Relaxed structures: Im-3m Li(110) on P63/mmc Ru2B3(10-10)

13 cells of Li(110) on 3 of Ru2B3(10-10), with [1-1-2] along [1-210]; the film is strained by +2.5% and −2.1% in the plane and −0.5% along its normal. The learned potential PET-MAD placed the film on the substrate, for up to three pairs of terminations. DFT then relaxed up to 6 Å on each side of the interface, with the rest of the substrate held and the rest of the film rigid, and the same atoms of each slab alone.

The interface (B90Li65Ru60), relaxed in r2SCAN+rVV10:
215
Lattice="-8.7211 0 0 -2.907 -12.7603 0 0 0 35.84" pbc="T T F"
B -8.721 -6.007 6.93
B -5.814 -6.007 6.93
B -2.907 -6.007 6.93
B -8.719 -0.373 6.932
B -5.812 -0.373 6.932
B -2.905 -0.373 6.932
Ru -8.721 -11.011 6.963
Ru -5.814 -11.011 6.963
Ru -2.907 -11.011 6.963
Ru -8.721 -8.13 6.96
Ru -5.814 -8.13 6.96
Ru -2.907 -8.13 6.96
B -8.718 -3.189 6.951
B -5.811 -3.189 6.951
B -2.904 -3.189 6.951
B -10.173 -9.57 7.5
B -7.266 -9.57 7.5
B -4.359 -9.57 7.5
B -10.173 -12.411 7.575
B -7.266 -12.411 7.575
B -4.359 -12.411 7.575
B -10.174 -6.73 7.574
B -7.267 -6.73 7.574
B -4.36 -6.73 7.574
Ru -7.266 -4.578 7.644
Ru -4.359 -4.578 7.644
Ru -1.452 -4.578 7.644
Ru -7.267 -1.803 7.646
Ru -4.36 -1.803 7.646
Ru -1.453 -1.803 7.646
Ru -10.175 -10.978 9.338
Ru -7.268 -10.978 9.338
Ru -4.361 -10.978 9.338
Ru -10.175 -8.162 9.337
Ru -7.268 -8.162 9.337
Ru -4.361 -8.162 9.337
B -7.268 -5.982 9.32
B -4.361 -5.982 9.32
B -1.454 -5.982 9.32
B -7.267 -0.395 9.32
B -4.36 -0.395 9.32
B -1.453 -0.395 9.32
B -7.267 -3.191 9.351
B -4.36 -3.191 9.351
B -1.453 -3.191 9.351
B -8.72 -12.377 10.159
B -5.813 -12.377 10.159
B -2.906 -12.377 10.159
B -8.721 -9.569 10.164
B -5.814 -9.569 10.164
B -2.907 -9.569 10.164
B -8.722 -6.762 10.159
B -5.814 -6.762 10.159
B -2.908 -6.762 10.159
Ru -8.72 -4.591 10.183
Ru -5.813 -4.591 10.183
Ru -2.906 -4.591 10.183
Ru -8.721 -1.792 10.184
Ru -5.814 -1.792 10.184
Ru -2.907 -1.792 10.184
Ru -8.721 -10.974 11.838
Ru -5.814 -10.974 11.838
Ru -2.907 -10.974 11.838
Ru -8.721 -8.166 11.838
Ru -5.814 -8.166 11.838
Ru -2.907 -8.166 11.838
B -8.721 -5.988 11.838
B -5.814 -5.988 11.838
B -2.907 -5.988 11.838
B -8.721 -3.19 11.838
B -5.814 -3.19 11.838
B -2.907 -3.19 11.838
B -8.721 -0.392 11.838
B -5.814 -0.392 11.838
B -2.907 -0.392 11.838
B -10.175 -12.368 12.678
B -7.268 -12.368 12.678
B -4.361 -12.368 12.678
B -10.175 -9.57 12.678
B -7.268 -9.57 12.678
B -4.361 -9.57 12.678
B -10.175 -6.772 12.678
B -7.268 -6.772 12.678
B -4.361 -6.772 12.678
Ru -7.268 -4.594 12.678
Ru -4.361 -4.594 12.678
Ru -1.454 -4.594 12.678
Ru -7.268 -1.786 12.678
Ru -4.361 -1.786 12.678
Ru -1.453 -1.786 12.678
Ru -10.175 -10.971 14.346
Ru -7.271 -10.973 14.331
Ru -4.357 -10.973 14.329
Ru -10.175 -8.169 14.346
Ru -7.271 -8.167 14.329
Ru -4.357 -8.168 14.331
B -7.27 -5.986 14.352
B -4.358 -5.988 14.354
B -1.453 -5.99 14.359
B -7.27 -3.189 14.368
B -4.361 -3.19 14.367
B -1.451 -3.191 14.368
B -7.269 -0.39 14.359
B -4.363 -0.392 14.354
B -1.45 -0.394 14.352
B -5.814 -9.57 15.121
B -8.719 -12.366 15.2
B -5.813 -12.378 15.172
B -2.91 -12.369 15.198
B -8.719 -9.57 15.166
B -2.91 -9.57 15.169
B -8.718 -6.771 15.197
B -5.815 -6.762 15.172
B -2.909 -6.775 15.201
Ru -8.722 -4.596 15.18
Ru -5.815 -4.59 15.174
Ru -2.905 -4.6 15.18
Ru -8.72 -1.784 15.18
Ru -5.816 -1.78 15.179
Ru -2.906 -1.79 15.174
Ru -5.811 -10.956 16.808
Ru -5.815 -8.184 16.808
Ru -2.924 -10.95 16.875
Ru -8.704 -10.942 16.881
Ru -8.704 -8.19 16.872
Ru -2.924 -8.198 16.884
B -8.705 -6.023 16.908
B -5.818 -6.009 16.884
B -2.919 -6.029 16.911
B -8.737 -0.357 16.908
B -5.803 -0.351 16.91
B -2.902 -0.371 16.884
B -8.721 -3.19 16.961
B -5.819 -3.182 16.953
B -2.902 -3.197 16.953
B -10.181 -12.351 17.573
B -7.233 -12.36 17.607
B -4.388 -12.361 17.619
B -10.175 -9.57 17.624
B -10.169 -6.789 17.574
B -7.239 -6.78 17.617
B -4.394 -6.779 17.61
Ru -1.451 -4.671 17.638
Ru -7.264 -4.638 17.634
Ru -4.366 -4.646 17.621
Ru -7.27 -1.709 17.638
Ru -4.355 -1.732 17.622
Ru -1.457 -1.743 17.634
B -7.211 -9.573 17.726
B -4.415 -9.567 17.748
Li -8.704 -12.734 19.333
Li -2.922 -6.401 19.334
Li -5.791 -10.784 19.372
Li -2.919 -9.676 19.41
Li -8.703 -9.457 19.408
Li -5.788 -8.352 19.372
Li -8.703 -6.269 19.352
Li -2.914 -3.345 19.4
Li -8.72 -3.191 19.404
Li -5.806 -3.033 19.401
Li -8.737 -0.11 19.352
Li -5.814 -5.772 19.458
Li -2.91 -0.604 19.457
Li -1.499 -5.003 21.678
Li -7.217 -1.376 21.678
Li -10.136 -11.081 21.811
Li -7.218 -10.182 21.822
Li -4.399 -8.968 21.822
Li -10.203 -8.056 21.812
Li -7.271 -4.407 21.758
Li -1.447 -1.975 21.755
Li -4.356 -11.818 21.863
Li -7.261 -7.329 21.858
Li -4.37 -6.09 21.91
Li -4.358 -3.195 21.91
Li -4.345 -0.299 21.909
Li -8.72 -12.031 24.213
Li -5.813 -11.049 24.213
Li -2.906 -10.067 24.213
Li -8.72 -9.086 24.213
Li -5.813 -8.104 24.213
Li -2.906 -7.123 24.213
Li -8.72 -6.141 24.213
Li -5.813 -5.16 24.213
Li -2.906 -4.178 24.213
Li -8.72 -3.196 24.213
Li -5.813 -2.215 24.213
Li -2.906 -1.233 24.213
Li -8.72 -0.252 24.213
Li -4.362 -12.033 26.619
Li -10.176 -11.051 26.619
Li -7.269 -10.07 26.619
Li -4.362 -9.088 26.619
Li -10.176 -8.107 26.619
Li -7.269 -7.125 26.619
Li -4.362 -6.144 26.619
Li -1.455 -5.162 26.619
Li -7.269 -4.181 26.619
Li -4.362 -3.199 26.619
Li -1.455 -2.217 26.619
Li -7.269 -1.236 26.619
Li -4.362 -0.254 26.619
Li -8.725 -12.027 28.971
Li -5.818 -11.045 28.971
Li -2.911 -10.063 28.971
Li -8.725 -9.082 28.971
Li -5.818 -8.1 28.971
Li -2.911 -7.119 28.971
Li -8.725 -6.137 28.971
Li -5.818 -5.156 28.971
Li -2.911 -4.174 28.971
Li -8.725 -3.192 28.971
Li -5.818 -2.211 28.971
Li -2.911 -1.229 28.971
Li -8.725 -0.248 28.971

The strained slab of Im-3m Li(110) alone (Li65), relaxed in r2SCAN+rVV10:
65
Lattice="-8.7211 0 0 -2.907 -12.7603 0 0 0 23.04" pbc="T T F"
Li -8.716 -12.031 6.766
Li -5.809 -11.05 6.766
Li -2.902 -10.068 6.766
Li -8.716 -9.087 6.766
Li -5.809 -8.105 6.766
Li -2.902 -7.123 6.766
Li -8.716 -6.142 6.766
Li -5.809 -5.16 6.766
Li -2.902 -4.179 6.766
Li -8.716 -3.197 6.766
Li -5.809 -2.216 6.766
Li -2.902 -1.234 6.766
Li -8.716 -0.253 6.766
Li -4.352 -12.036 9.116
Li -10.166 -11.054 9.116
Li -7.259 -10.072 9.116
Li -4.352 -9.091 9.116
Li -10.166 -8.109 9.116
Li -7.259 -7.128 9.116
Li -4.352 -6.146 9.116
Li -1.445 -5.165 9.116
Li -7.259 -4.183 9.116
Li -4.352 -3.202 9.116
Li -1.445 -2.22 9.116
Li -7.259 -1.238 9.116
Li -4.352 -0.257 9.116
Li -8.71 -12.036 11.517
Li -5.803 -11.055 11.517
Li -2.896 -10.073 11.517
Li -8.71 -9.092 11.517
Li -5.803 -8.11 11.517
Li -2.896 -7.129 11.517
Li -8.71 -6.147 11.517
Li -5.803 -5.165 11.517
Li -2.897 -4.184 11.517
Li -8.71 -3.202 11.517
Li -5.803 -2.221 11.517
Li -2.896 -1.239 11.517
Li -8.711 -0.258 11.517
Li -4.353 -12.039 13.923
Li -10.167 -11.057 13.923
Li -7.26 -10.076 13.923
Li -4.353 -9.094 13.923
Li -10.167 -8.113 13.923
Li -7.26 -7.131 13.923
Li -4.353 -6.149 13.923
Li -1.446 -5.168 13.923
Li -7.26 -4.186 13.923
Li -4.353 -3.205 13.923
Li -1.446 -2.223 13.923
Li -7.26 -1.242 13.923
Li -4.353 -0.26 13.923
Li -8.716 -12.032 16.274
Li -5.809 -11.051 16.274
Li -2.902 -10.069 16.274
Li -8.716 -9.088 16.274
Li -5.809 -8.106 16.274
Li -2.902 -7.124 16.274
Li -8.716 -6.143 16.274
Li -5.809 -5.161 16.274
Li -2.902 -4.18 16.274
Li -8.716 -3.198 16.274
Li -5.809 -2.217 16.274
Li -2.902 -1.235 16.274
Li -8.716 -0.254 16.274
